Relaxed point defects in Sr3Ca4O9 (I4/mmm)

Each is one defect in a periodic cell, named by the atoms that it adds and removes. Nearby atoms may have rearranged, and its site needn't be the most stable one. Unless it was free, the lattice is the bulk crystal's, which may come from another functional.

Ca in place of one O atom (Ca33O71Sr24, charge +3, atomic moments summing to 0.3 μB), relaxed in r2SCAN:
128
Lattice="6.9601 -6.9601 0 6.9601 6.9601 0 5.2201 1.74 19.0316" pbc="T T T"
O 8.676 -5.24 0.038
O 1.778 -1.721 0.035
O 5.21 -1.729 0.035
O 8.712 -1.729 0.032
O 12.141 -1.724 0.035
O 12.204 1.723 0.044
O 5.232 1.781 0.019
O 8.69 1.781 0.016
Ca 11.652 -1.804 2.259
Ca 9.22 5.157 2.258
Ca 8.772 -5.112 2.439
Ca 12.101 1.848 2.442
O 6.957 -3.463 2.496
O 10.346 -3.507 2.491
Ca 5.323 -1.707 2.451
Ca 8.591 -1.707 2.451
O 3.54 0.029 2.481
O 6.956 0.014 2.512
O 10.371 0.03 2.48
Ca 5.221 1.727 2.455
Ca 8.691 1.727 2.454
O 10.526 3.453 2.493
O 6.957 3.489 2.57
Ca 6.955 5.387 3.572
O 12.123 -1.692 4.674
O 8.747 5.271 4.675
O 8.691 -5.147 4.778
Ca 6.955 -3.356 4.816
O 8.689 -1.723 4.849
Ca 6.957 -0.06 4.837
Ca 3.491 0.03 4.839
Ca 10.423 0.028 4.838
O 5.206 1.706 4.834
O 8.705 1.708 4.832
O 12.182 1.811 4.781
Ca 10.411 -3.472 4.869
O 5.222 -1.723 4.852
Ca 10.458 3.486 4.87
Ca 6.953 3.087 5.005
Ca 13.919 0.545 5.236
O 6.96 -3.617 7.087
O 10.482 -3.479 7.123
O 3.379 0.025 7.115
O 10.533 0.027 7.115
O 6.96 0.071 7.088
O 10.391 3.48 7.123
O 6.956 3.534 7.155
O 13.917 0.004 7.279
Sr 5.213 -1.734 7.719
Sr 8.703 -1.734 7.726
Sr 5.2 1.733 7.887
Sr 8.714 1.734 7.893
Sr 8.728 -5.186 8.042
Sr 12.174 -1.735 8.005
Sr 12.147 1.775 8.04
Sr 8.699 5.225 8.002
O 6.956 -3.391 8.566
O 10.418 -3.437 8.612
O 3.535 -0.027 8.6
O 6.952 -0.044 8.568
O 10.381 -0.023 8.6
O 6.958 3.429 8.636
O 10.46 3.529 8.612
O 13.916 0.043 8.75
O 8.747 -1.755 10.415
O 5.19 1.792 10.423
O 8.729 1.792 10.426
O 12.135 5.205 10.418
O 12.197 -1.722 10.469
O 12.174 1.736 10.469
O 15.662 1.741 10.467
O 8.68 5.233 10.466
Sr 6.961 0.002 11.134
Sr 10.441 -3.463 11.332
Sr 10.432 0.005 11.306
Sr 6.958 3.485 11.325
Sr 10.442 3.498 11.33
Sr 13.919 3.507 11.263
Sr 10.448 6.965 11.297
Sr 13.919 0.011 11.374
O 8.663 -1.707 11.899
O 12.169 -1.733 11.942
O 5.244 1.711 11.901
O 8.676 1.714 11.904
O 12.178 1.772 11.94
O 15.663 1.767 11.939
O 8.71 5.229 11.939
O 12.217 5.256 11.903
O 10.446 -3.47 14.109
Ca 8.687 -1.72 14.14
O 10.445 0.009 14.125
O 13.92 0.013 14.121
Ca 5.232 1.728 14.14
Ca 8.702 1.734 14.148
O 6.961 3.483 14.112
O 10.446 3.496 14.119
O 13.92 3.494 14.14
Ca 12.203 5.24 14.147
O 10.446 6.967 14.127
Ca 12.181 -1.73 14.164
O 6.963 0.012 14.172
Ca 12.182 1.76 14.166
Ca 15.662 1.756 14.164
Ca 8.71 5.228 14.161
Ca 10.448 -3.475 16.417
Ca 10.451 0.017 16.445
Ca 13.914 0.012 16.448
Ca 6.96 3.485 16.421
Ca 10.461 3.493 16.444
Ca 10.439 6.964 16.438
O 8.72 -1.737 16.459
O 12.183 -1.736 16.476
Ca 6.974 -0.003 16.454
O 5.223 1.747 16.472
O 12.185 1.75 16.481
O 8.706 1.759 16.465
O 15.661 1.754 16.468
Ca 13.907 3.505 16.453
O 8.697 5.225 16.46
O 12.176 5.242 16.492
Sr 8.743 -1.765 18.893
Sr 5.217 1.738 18.884
Sr 8.739 1.787 18.927
Sr 15.625 1.787 18.926
Sr 8.657 5.194 18.891
Sr 12.181 -1.729 18.971
Sr 12.18 1.76 18.969
Sr 12.181 5.249 19.006

O in place of one Sr atom (Ca32O73Sr23, charge -2), loosely relaxed in r2SCAN:
128
Lattice="6.9601 -6.9601 0 6.9601 6.9601 0 5.2201 1.74 19.0316" pbc="T T T"
O 5.222 -5.216 0.016
O 8.704 -5.218 0.025
Sr 6.96 -3.478 0.031
O 5.22 -1.733 0.034
O 12.183 -1.735 0.019
Sr 3.485 0.006 0.002
Sr 6.961 0.013 0.011
Sr 10.446 0.01 0.009
O 5.222 1.742 0.025
O 8.702 1.746 0.026
Sr 3.492 3.482 0.007
O 8.705 -1.733 0.061
Ca 8.697 -5.216 2.493
O 6.957 -3.468 2.537
O 10.441 -3.47 2.517
Ca 5.215 -1.733 2.513
Ca 8.69 -1.731 2.518
Ca 12.18 -1.733 2.504
O 3.482 0.008 2.523
O 6.957 0.014 2.53
O 10.436 0.012 2.519
O 13.912 0.005 2.501
Ca 5.212 1.745 2.513
Ca 8.697 1.749 2.508
Ca 12.178 1.756 2.502
O 6.959 3.485 2.507
O 10.432 3.487 2.511
Ca 8.7 5.234 2.488
O 8.693 -5.215 4.791
Ca 10.41 -3.499 4.828
O 5.214 -1.729 4.83
O 8.695 -1.729 4.841
O 12.175 -1.731 4.849
Ca 10.438 0.025 4.822
Ca 13.942 0.032 4.83
O 5.221 1.745 4.834
O 12.177 1.75 4.798
Ca 6.969 3.496 4.814
Ca 10.456 3.508 4.842
O 8.7 5.228 4.784
Ca 6.95 -3.481 4.87
Ca 3.463 0.006 4.865
Ca 6.936 -0.012 4.851
O 8.693 1.751 4.869
O 10.392 -3.523 7.049
O 6.944 -3.5 7.133
O 3.454 -0.011 7.129
O 6.929 -0.029 7.099
O 10.468 0.002 7.066
O 13.956 0.038 7.06
O 6.958 3.516 7.058
O 10.467 3.511 7.077
Sr 12.19 -1.727 7.537
Sr 8.704 1.758 7.633
Sr 5.209 -1.746 7.899
Sr 8.712 -1.738 7.86
Sr 5.211 1.758 7.857
Sr 8.679 -5.234 7.954
Sr 12.183 1.729 7.956
Sr 8.684 5.232 7.959
O 10.437 -3.474 8.533
O 10.322 0.103 8.541
O 7.036 3.388 8.536
O 6.971 -3.447 8.62
O 3.505 0.017 8.618
O 6.98 0.036 8.584
O 13.874 -0.04 8.551
O 10.414 3.463 8.567
O 11.928 -1.964 9.935
O 8.648 -1.787 10.444
O 5.197 1.7 10.44
O 8.699 1.715 10.45
O 12.051 1.907 10.443
O 8.885 5.062 10.442
O 15.812 1.883 10.458
O 12.179 5.236 10.454
O 12.731 -1.198 10.876
Sr 10.549 -0.002 11.128
Sr 6.967 3.576 11.127
Sr 6.964 -0.002 11.247
Sr 13.922 3.339 11.274
Sr 10.305 6.953 11.274
Sr 10.467 -3.459 11.372
Sr 10.441 3.462 11.436
O 8.738 -1.685 11.923
O 8.676 1.729 11.94
O 12.15 1.714 11.909
O 5.263 1.759 11.922
O 15.725 1.801 11.934
O 8.696 5.171 11.908
O 12.204 5.227 11.935
O 12.23 -1.72 12.121
O 10.465 -3.46 14.185
Ca 8.728 -1.727 14.173
O 6.963 -0.002 14.192
Ca 8.707 1.736 14.181
Ca 12.222 1.673 14.155
Ca 15.626 1.696 14.166
Ca 5.24 1.762 14.171
O 10.446 3.478 14.17
O 13.93 3.467 14.177
Ca 12.188 5.218 14.171
Ca 8.637 5.256 14.154
O 10.435 6.959 14.176
Ca 12.236 -1.695 14.298
O 10.446 0.005 14.268
O 6.975 3.474 14.268
O 13.934 0.01 14.416
Ca 10.443 -3.485 16.509
O 8.699 -1.745 16.514
Ca 6.968 -0.002 16.503
Ca 10.447 0.014 16.546
O 5.222 1.732 16.511
O 8.706 1.738 16.528
O 12.18 1.76 16.538
O 15.682 1.758 16.534
Ca 6.979 3.481 16.546
Ca 10.45 3.481 16.486
Ca 13.923 3.474 16.493
O 8.728 5.213 16.535
O 12.187 5.222 16.505
Ca 10.438 6.959 16.491
O 12.179 -1.745 16.599
Ca 13.94 0.011 16.613
Sr 8.7 -1.738 19.022
O 6.963 0.004 19.024
Sr 5.219 1.742 19.018
Sr 12.179 5.222 19.017

O in place of one Sr atom (Ca32O73Sr23, charge -3, atomic moments summing to 0.9 μB), loosely relaxed in r2SCAN:
128
Lattice="6.9601 -6.9601 0 6.9601 6.9601 0 5.2201 1.74 19.0316" pbc="T T T"
O 5.22 -5.216 0.006
O 8.701 -5.22 0.012
Sr 6.959 -3.48 0.025
O 5.218 -1.736 0.001
O 8.704 -1.733 0.025
O 12.18 -1.737 0
Sr 3.479 0.002 0.002
Sr 10.45 0.007 0.001
Sr 3.487 3.482 -0.001
O 6.953 0.01 2.447
Ca 8.692 -5.213 2.501
O 6.949 -3.478 2.52
O 10.443 -3.477 2.493
Ca 5.202 -1.74 2.489
Ca 8.693 -1.742 2.487
Ca 12.174 -1.733 2.514
O 3.468 0.006 2.51
O 10.438 0.01 2.498
O 13.912 0.001 2.501
Ca 5.206 1.745 2.487
Ca 8.696 1.754 2.49
Ca 12.174 1.751 2.515
O 6.953 3.491 2.49
O 10.426 3.48 2.49
Ca 8.699 5.226 2.505
O 8.691 -5.223 4.781
Ca 10.404 -3.497 4.837
O 5.19 -1.754 4.755
O 8.71 -1.751 4.754
O 12.174 -1.739 4.833
Ca 6.939 -0.006 4.783
Ca 10.415 0.012 4.823
Ca 13.931 0.029 4.845
O 12.175 1.744 4.794
O 5.199 1.759 4.768
O 8.703 1.758 4.791
Ca 6.963 3.472 4.816
O 8.695 5.225 4.793
Ca 6.949 -3.464 4.873
Ca 3.479 -0.001 4.868
Ca 10.444 3.491 4.857
O 6.922 -0.105 6.904
O 6.97 -3.522 7.14
O 10.363 -3.459 7.057
O 3.451 0.034 7.136
O 13.944 0.016 7.06
O 10.442 0.053 7.061
O 6.991 3.463 7.051
O 10.533 3.571 7.103
Sr 12.17 -1.747 7.565
Sr 8.62 1.656 7.764
Sr 8.691 -5.225 7.949
Sr 5.287 -1.667 7.925
Sr 8.636 -1.681 7.911
Sr 5.284 1.677 7.884
Sr 12.171 1.743 7.941
Sr 8.705 5.211 7.904
O 10.454 -3.536 8.539
O 10.421 -0.008 8.542
O 6.969 3.472 8.531
O 6.944 -3.452 8.628
O 3.491 -0.025 8.624
O 13.892 -0.033 8.552
O 10.332 3.374 8.57
O 6.998 0.112 8.918
O 11.95 -1.984 9.969
O 12.065 1.885 10.447
O 8.893 5.085 10.436
O 8.727 -1.799 10.485
O 5.103 1.726 10.493
O 8.76 1.807 10.483
O 15.802 1.91 10.47
O 12.203 5.132 10.484
O 12.734 -1.181 10.885
Sr 10.543 0.006 11.13
Sr 6.969 3.587 11.089
Sr 10.299 6.963 11.249
Sr 6.963 0.011 11.256
Sr 13.927 3.346 11.274
Sr 10.474 -3.449 11.403
Sr 10.457 3.475 11.41
O 12.154 1.728 11.917
O 15.734 1.795 11.945
O 8.697 5.163 11.906
O 8.709 -1.702 11.963
O 8.706 1.715 11.966
O 5.312 1.816 11.96
O 12.163 5.29 11.957
O 12.246 -1.67 12.141
Ca 12.22 1.673 14.148
Ca 8.641 5.255 14.147
O 10.465 -3.456 14.201
Ca 8.724 -1.718 14.186
O 6.962 0.002 14.227
Ca 8.705 1.743 14.187
Ca 15.629 1.699 14.166
Ca 5.245 1.76 14.184
O 10.448 3.483 14.182
O 13.928 3.469 14.184
Ca 12.185 5.222 14.176
O 10.433 6.968 14.19
Ca 12.237 -1.699 14.302
O 10.446 0.007 14.276
O 6.975 3.484 14.286
O 13.94 0.013 14.408
Ca 10.442 -3.485 16.514
O 8.699 -1.744 16.517
Ca 6.967 0.002 16.516
Ca 10.447 0.013 16.544
O 5.219 1.736 16.522
O 8.708 1.742 16.533
O 12.18 1.761 16.519
O 15.681 1.758 16.53
Ca 6.982 3.482 16.549
Ca 10.447 3.486 16.482
Ca 13.924 3.476 16.493
O 8.726 5.218 16.531
O 12.186 5.224 16.508
Ca 10.439 6.96 16.493
O 12.18 -1.745 16.597
Ca 13.941 0.01 16.601
Sr 8.696 -1.735 19.016
O 6.959 0.006 19.022
Sr 12.176 1.749 19.011
Sr 19.137 1.739 19.026
O 10.441 3.484 19.02
O 13.921 3.482 19.02
Sr 12.18 5.227 19.014

O in place of one Ca atom (Ca31O73Sr24, charge -2), relaxed in r2SCAN:
128
Lattice="6.9601 -6.9601 0 6.9601 6.9601 0 5.2201 1.74 19.0316" pbc="T T T"
O 8.7 -5.217 0.023
O 5.221 -1.739 0.024
O 12.178 -1.739 0.025
O 8.7 1.739 0.025
O 5.221 1.738 0.111
O 12.18 1.736 0.111
O 8.701 5.218 0.052
O 8.698 -1.743 0.374
Ca 8.698 -5.206 2.495
Ca 5.232 -1.739 2.495
Ca 12.162 -1.742 2.496
O 3.471 -0.004 2.546
O 13.921 -0.003 2.543
Ca 5.217 1.744 2.49
Ca 8.695 1.725 2.497
Ca 12.174 1.747 2.489
O 6.965 3.49 2.546
O 10.427 3.489 2.544
Ca 8.695 5.225 2.49
O 6.944 -3.497 2.579
O 10.45 -3.494 2.576
Ca 8.693 -1.735 2.582
O 6.939 0.017 2.579
O 10.457 0.017 2.578
Ca 3.478 0.002 4.845
Ca 13.918 -0.001 4.834
Ca 6.955 3.478 4.845
Ca 10.435 3.482 4.843
O 8.694 -5.22 4.891
Ca 6.938 -3.483 4.863
Ca 10.448 -3.491 4.859
O 5.212 -1.737 4.876
O 12.178 -1.737 4.892
Ca 6.944 0.012 4.87
Ca 10.44 0.018 4.862
O 5.217 1.738 4.915
O 8.694 1.745 4.878
O 12.177 1.739 4.921
O 8.697 5.22 4.906
O 8.697 -1.74 4.988
O 6.942 -3.48 7.126
O 10.45 -3.493 7.113
O 3.491 -0.004 7.116
O 6.947 0.007 7.14
O 10.437 0.014 7.125
O 13.919 -0.002 7.097
O 6.959 3.464 7.117
O 10.439 3.479 7.108
Sr 8.699 -1.742 7.729
Sr 8.705 5.211 7.738
Sr 8.707 -5.212 7.782
Sr 12.169 -1.751 7.781
Sr 5.215 1.739 7.799
Sr 8.698 1.74 7.848
Sr 12.168 1.746 7.755
Sr 5.214 -1.744 7.853
O 6.972 -3.487 8.615
O 10.43 -3.473 8.603
O 3.462 -0.002 8.608
O 6.962 -0.006 8.63
O 10.443 -0.015 8.615
O 13.917 -0.002 8.577
O 6.957 3.493 8.608
O 10.431 3.48 8.6
O 12.159 -1.772 10.415
O 12.144 1.783 10.411
O 15.696 1.765 10.412
O 8.742 5.181 10.421
O 8.705 -1.744 10.461
O 5.221 1.737 10.459
O 8.7 1.749 10.462
O 12.173 5.223 10.462
Sr 13.924 0 11.078
Sr 6.965 -0.004 11.311
Sr 10.458 -0.004 11.309
Sr 6.963 3.492 11.326
Sr 13.926 3.463 11.311
Sr 10.427 6.958 11.331
Sr 10.443 -3.478 11.362
Sr 10.441 3.479 11.384
O 12.185 -1.739 11.909
O 5.234 1.727 11.949
O 8.694 1.722 11.949
O 12.182 1.737 11.906
O 15.669 1.746 11.906
O 8.69 5.227 11.916
O 12.197 5.224 11.95
O 8.692 -1.73 11.953
O 13.908 0.061 13.45
O 10.446 -3.482 14.091
O 6.964 -0.002 14.133
O 6.968 3.509 14.143
O 10.445 3.478 14.087
O 10.416 6.957 14.145
Ca 8.721 -1.755 14.222
O 10.478 -0.001 14.154
Ca 8.721 1.747 14.225
Ca 5.214 1.753 14.222
O 13.926 3.449 14.156
Ca 12.176 5.201 14.225
Ca 12.242 -1.686 14.261
Ca 12.246 1.681 14.262
Ca 15.609 1.682 14.261
Ca 8.654 5.272 14.263
O 13.943 -0.052 14.934
Ca 10.445 -3.484 16.507
O 12.029 -1.897 16.531
O 8.683 -1.72 16.506
Ca 6.966 -0.001 16.517
Ca 10.537 -0.003 16.529
O 5.247 1.715 16.503
O 8.682 1.717 16.504
O 12.034 1.889 16.53
O 15.82 1.894 16.531
Ca 13.924 3.387 16.529
Ca 10.448 3.477 16.508
Ca 6.964 3.575 16.526
O 8.864 5.059 16.531
O 12.206 5.243 16.505
Ca 10.349 6.958 16.528
Sr 12.173 -5.211 19.01
Sr 8.712 -1.751 19.012
Sr 12.218 -1.699 18.988
Sr 15.62 -1.699 18.985
Sr 12.223 1.699 18.987
Sr 15.616 1.698 18.987
Sr 8.709 1.751 19.011
Sr 12.168 5.21 19.012

O in place of one Ca atom (Ca31O73Sr24, charge -4, atomic moments summing to 1.8 μB), relaxed in r2SCAN:
128
Lattice="6.9601 -6.9601 0 6.9601 6.9601 0 5.2201 1.74 19.0316" pbc="T T T"
Sr 6.96 -3.51 0.042
Sr 10.439 -3.479 0.045
Sr 6.96 -0.001 0.049
O 5.224 -1.736 0.059
O 8.697 -1.741 0.05
Sr 3.449 0 0.051
Sr 10.469 -0.005 0.055
O 5.217 1.736 0.055
O 8.7 1.734 0.076
Sr 6.958 3.508 0.065
Sr 10.441 3.482 0.063
O 13.927 0.005 2.018
O 10.436 -3.476 2.526
O 6.96 0.004 2.526
O 10.439 3.487 2.537
O 6.96 -3.531 2.555
Ca 8.715 -1.751 2.552
Ca 5.199 -1.749 2.556
O 3.42 0.008 2.565
O 10.496 0.007 2.565
Ca 5.205 1.761 2.55
Ca 8.712 1.764 2.559
O 6.958 3.547 2.575
Ca 8.636 -5.281 2.696
Ca 12.246 -1.666 2.705
Ca 12.244 1.678 2.691
Ca 8.638 5.289 2.706
O 13.909 0.011 3.488
O 5.241 -1.708 4.839
O 8.672 -1.707 4.837
O 5.237 1.726 4.82
O 8.676 1.725 4.841
Ca 6.956 -3.514 4.862
Ca 10.447 -3.475 4.867
Ca 3.439 0.01 4.886
Ca 6.953 0.02 4.855
Ca 10.478 0.008 4.879
Ca 6.956 3.527 4.895
Ca 10.428 3.488 4.866
O 8.853 -5.055 4.955
O 12.018 -1.887 4.97
O 12.018 1.905 4.957
O 8.853 5.074 4.975
O 13.922 -0.022 6.972
O 10.427 -3.552 7.12
O 6.962 -3.395 7.065
O 3.566 -0.023 7.108
O 10.35 -0.028 7.101
O 6.939 0.052 7.074
O 6.949 3.401 7.116
O 10.466 3.427 7.126
Sr 8.653 -5.251 7.529
Sr 12.218 1.697 7.509
Sr 12.196 -1.726 7.569
Sr 8.678 5.242 7.576
Sr 5.222 -1.753 7.807
Sr 8.697 -1.751 7.8
Sr 5.204 1.746 7.92
Sr 8.709 1.755 7.868
O 6.921 -3.684 8.518
O 13.909 -0.032 8.483
O 10.556 -3.372 8.588
O 3.306 0.122 8.564
O 6.991 0.067 8.557
O 10.592 0.123 8.557
O 6.962 3.57 8.592
O 10.305 3.575 8.594
O 8.674 -1.744 10.119
O 12.196 5.312 10.125
O 12.177 -1.788 10.436
O 12.155 1.744 10.419
O 15.724 1.695 10.42
O 5.243 1.75 10.441
O 8.692 5.154 10.435
O 8.605 1.687 10.45
Sr 13.916 0.023 11.005
Sr 10.349 -0.075 11.149
Sr 13.92 3.601 11.112
Sr 10.336 -3.426 11.194
Sr 10.543 3.536 11.152
Sr 10.522 6.881 11.201
Sr 6.954 -0.153 11.272
Sr 6.958 3.463 11.286
O 12.2 -1.698 11.927
O 5.191 1.744 11.92
O 12.198 1.691 11.914
O 15.599 1.733 11.91
O 8.781 1.798 11.925
O 8.67 5.272 11.922
O 8.725 -1.742 12.142
O 12.163 5.131 12.148
O 10.454 -3.499 14.227
Ca 12.169 -1.718 14.179
Ca 5.21 1.722 14.16
Ca 8.723 1.718 14.192
Ca 12.193 1.738 14.189
Ca 15.638 1.735 14.177
O 6.968 3.487 14.153
Ca 8.713 5.221 14.171
O 10.411 6.963 14.222
Ca 8.692 -1.761 14.259
O 6.966 0.023 14.255
O 10.465 0.016 14.286
O 13.919 -0.01 14.271
O 13.922 3.433 14.339
O 10.419 3.45 14.285
Ca 12.19 5.191 14.267
O 5.223 1.741 16.432
Ca 10.427 -3.471 16.516
O 12.187 -1.742 16.532
Ca 6.984 -0.015 16.539
O 8.706 1.738 16.548
Ca 6.981 3.496 16.487
O 8.698 5.21 16.521
Ca 10.412 6.936 16.516
O 8.705 -1.743 16.592
Ca 10.45 -0.002 16.568
Ca 13.922 -0.004 16.553
O 12.179 1.73 16.571
O 15.66 1.728 16.553
Ca 10.439 3.467 16.566
Ca 13.92 3.457 16.596
O 12.178 5.208 16.601
Sr 5.22 1.742 18.809
O 6.965 3.486 18.917
O 10.434 6.956 18.948
O 10.436 -3.478 18.955
O 6.961 0 18.968

O in place of one Ca atom (Ca31O73Sr24, charge -1, atomic moments summing to 0.9 μB), relaxed in r2SCAN:
128
Lattice="6.9601 -6.9601 0 6.9601 6.9601 0 5.2201 1.74 19.0316" pbc="T T T"
O 8.702 -5.21 0.006
O 5.231 -1.737 0.007
O 12.174 -1.736 0.009
O 8.703 1.737 0.011
O 8.7 5.223 0.038
O 5.217 1.744 0.07
O 12.18 1.743 0.076
O 8.698 -1.736 0.371
Ca 8.695 -5.198 2.506
Ca 5.231 -1.732 2.505
Ca 12.157 -1.738 2.506
O 3.467 0.002 2.541
O 13.925 -0.005 2.539
Ca 5.221 1.743 2.495
Ca 8.691 1.727 2.505
Ca 12.177 1.746 2.496
O 6.963 3.496 2.542
O 10.432 3.488 2.542
Ca 8.7 5.222 2.502
O 6.941 -3.493 2.568
O 10.453 -3.495 2.569
Ca 8.696 -1.733 2.582
O 6.94 0.018 2.57
O 10.457 0.023 2.569
Ca 3.489 0.005 4.844
Ca 13.915 0.007 4.831
Ca 6.955 3.472 4.844
Ca 10.436 3.487 4.846
O 8.698 -5.219 4.906
Ca 6.942 -3.479 4.857
Ca 10.45 -3.489 4.858
O 5.216 -1.736 4.882
O 12.18 -1.736 4.909
Ca 6.943 0.018 4.867
Ca 10.44 0.02 4.857
O 5.217 1.742 4.902
O 8.698 1.747 4.883
O 12.177 1.745 4.924
O 8.696 5.224 4.909
O 8.698 -1.737 4.978
O 6.942 -3.467 7.125
O 10.454 -3.496 7.12
O 3.508 -0.002 7.119
O 6.944 0.012 7.142
O 10.426 0.017 7.124
O 13.919 0.001 7.093
O 6.959 3.447 7.119
O 10.443 3.477 7.119
Sr 8.706 -5.215 7.737
Sr 8.7 -1.741 7.73
Sr 12.174 -1.747 7.733
Sr 12.173 1.745 7.741
Sr 8.704 5.215 7.711
Sr 5.216 -1.744 7.836
Sr 5.213 1.741 7.824
Sr 8.701 1.74 7.831
O 6.973 -3.509 8.613
O 10.428 -3.468 8.609
O 3.438 -0.002 8.609
O 6.966 -0.01 8.631
O 10.468 -0.017 8.612
O 13.92 -0.002 8.572
O 6.957 3.52 8.609
O 10.431 3.483 8.61
O 12.16 -1.774 10.442
O 12.154 1.768 10.438
O 15.69 1.756 10.439
O 8.732 5.185 10.447
O 8.698 -1.74 10.46
O 5.221 1.721 10.457
O 8.698 1.74 10.457
O 12.172 5.226 10.463
Sr 13.923 -0.011 11.037
Sr 10.441 -3.482 11.292
Sr 6.965 -0.009 11.288
Sr 10.45 -0.008 11.302
Sr 6.959 3.476 11.316
Sr 10.442 3.475 11.315
Sr 13.923 3.473 11.296
Sr 10.429 6.953 11.33
O 12.213 -1.718 11.934
O 5.219 1.734 11.946
O 8.703 1.725 11.946
O 12.21 1.709 11.93
O 15.634 1.717 11.931
O 8.665 5.24 11.939
O 8.702 -1.743 11.952
O 12.187 5.213 11.952
O 13.917 0.194 13.634
O 10.443 -3.484 14.112
O 6.962 -0.004 14.143
O 10.483 -0.005 14.147
O 6.968 3.475 14.131
O 10.442 3.477 14.106
O 10.409 6.954 14.142
Ca 12.133 -1.816 14.235
Ca 8.698 -1.733 14.228
Ca 5.233 1.729 14.223
Ca 8.696 1.715 14.221
Ca 12.134 1.81 14.247
Ca 15.71 1.802 14.247
O 13.927 3.472 14.165
Ca 8.762 5.138 14.234
Ca 12.202 5.226 14.231
O 13.935 -0.282 14.943
O 12.028 -1.893 16.499
O 8.693 -1.717 16.509
Ca 6.967 0.001 16.547
Ca 10.526 0.005 16.529
O 5.241 1.724 16.503
O 8.688 1.729 16.502
O 12.036 1.902 16.503
O 15.817 1.907 16.503
Ca 13.922 3.417 16.542
Ca 6.96 3.56 16.525
O 8.862 5.063 16.498
O 12.194 5.247 16.51
Ca 10.358 6.965 16.528
Ca 10.446 -3.481 16.569
Ca 10.449 3.477 16.572
Sr 12.175 -5.208 19.022
Sr 8.709 -1.741 19.024
Sr 12.223 -1.699 18.997
Sr 15.617 -1.693 18.998
Sr 8.707 1.748 19.021
Sr 12.22 1.705 18.996
Sr 15.621 1.7 18.997
Sr 12.173 5.215 19.026

O in place of one Ca atom (Ca31O73Sr24, charge -3, atomic moments summing to 0.9 μB), relaxed in r2SCAN:
128
Lattice="6.9601 -6.9601 0 6.9601 6.9601 0 5.2201 1.74 19.0316" pbc="T T T"
Sr 10.44 -3.479 0.044
O 5.224 -1.737 0.049
O 8.697 -1.739 0.04
Sr 3.446 0 0.047
Sr 6.958 0.003 0.044
Sr 10.473 -0.004 0.049
O 5.218 1.74 0.025
O 8.697 1.737 0.048
Sr 6.958 3.511 0.045
Sr 6.962 -3.515 0.052
Sr 10.437 3.483 0.061
O 13.926 0.002 2.014
O 10.436 -3.478 2.535
O 6.957 0.003 2.535
O 10.433 3.488 2.545
O 6.958 -3.532 2.572
Ca 8.713 -1.752 2.56
Ca 5.197 -1.75 2.563
O 3.418 0.009 2.572
O 10.494 0.006 2.569
Ca 5.203 1.759 2.556
Ca 8.709 1.763 2.564
O 6.956 3.546 2.57
Ca 8.632 -5.282 2.721
Ca 12.246 -1.667 2.721
Ca 12.245 1.679 2.705
Ca 8.638 5.287 2.723
O 13.912 0.007 3.487
O 5.235 1.724 4.84
Ca 6.95 -3.51 4.887
Ca 10.443 -3.48 4.874
O 5.236 -1.712 4.865
O 8.67 -1.711 4.859
Ca 3.441 0.007 4.901
Ca 6.945 0.01 4.872
Ca 10.466 0.01 4.884
O 8.67 1.721 4.863
Ca 6.956 3.516 4.896
Ca 10.432 3.486 4.884
O 8.848 -5.058 4.993
O 12.017 -1.889 4.988
O 12.016 1.9 4.975
O 8.85 5.068 4.992
O 13.934 -0.017 6.985
O 10.412 -3.547 7.141
O 6.96 -3.389 7.113
O 3.563 -0.03 7.135
O 6.935 0.034 7.118
O 10.348 -0.026 7.112
O 6.957 3.396 7.126
O 10.478 3.426 7.174
Sr 12.221 1.687 7.499
Sr 8.66 -5.256 7.569
Sr 12.199 -1.726 7.555
Sr 8.676 5.235 7.565
Sr 8.701 -1.75 7.785
Sr 5.212 -1.752 7.877
Sr 8.702 1.746 7.871
Sr 5.199 1.757 7.89
O 13.919 -0.032 8.495
O 6.854 -3.659 8.568
O 10.554 -3.368 8.61
O 6.906 0.031 8.604
O 3.379 0.064 8.607
O 10.588 0.129 8.568
O 6.957 3.557 8.602
O 10.309 3.625 8.639
O 8.606 -1.691 10.117
O 12.176 -1.799 10.431
O 5.287 1.668 10.441
O 8.671 1.741 10.449
O 15.718 1.734 10.415
O 12.171 1.778 10.42
O 8.721 5.183 10.437
O 12.166 5.252 10.449
Sr 13.9 0.013 10.987
Sr 10.373 -0.09 11.13
Sr 14.001 3.545 11.148
Sr 10.366 -3.414 11.198
Sr 10.459 3.455 11.21
Sr 7.041 -0.086 11.314
Sr 6.948 3.476 11.269
Sr 10.439 6.962 11.27
O 12.215 -1.684 11.921
O 8.733 1.741 11.933
O 12.19 1.698 11.913
O 15.6 1.71 11.906
O 5.172 1.778 11.914
O 12.177 5.178 11.933
O 8.668 5.253 11.926
O 8.763 -1.776 12.133
O 6.975 3.485 14.133
O 10.433 6.945 14.132
O 10.456 -3.501 14.206
Ca 12.174 -1.716 14.183
O 6.955 0.001 14.168
Ca 5.218 1.743 14.155
Ca 8.728 1.724 14.195
Ca 12.198 1.72 14.183
Ca 15.636 1.743 14.178
O 10.446 3.473 14.188
Ca 8.692 5.226 14.168
Ca 12.192 5.192 14.194
Ca 8.716 -1.752 14.251
O 10.464 0.019 14.27
O 13.924 -0.004 14.261
O 13.901 3.458 14.259
O 5.227 1.732 16.414
Ca 10.428 -3.467 16.514
O 12.186 -1.738 16.524
Ca 6.979 -0.017 16.508
O 8.713 1.743 16.517
O 12.179 1.741 16.547
O 15.657 1.733 16.519
Ca 6.983 3.499 16.489
Ca 10.446 3.474 16.537
O 8.708 5.212 16.498
O 12.178 5.206 16.515
Ca 10.419 6.936 16.489
O 8.7 -1.743 16.569
Ca 10.452 -0.001 16.57
Ca 13.922 -0.003 16.558
Ca 13.919 3.465 16.569
Sr 5.219 1.741 18.799
O 10.434 -3.475 18.933
O 6.96 -0.003 18.911
O 6.967 3.487 18.888
O 10.434 6.953 18.889
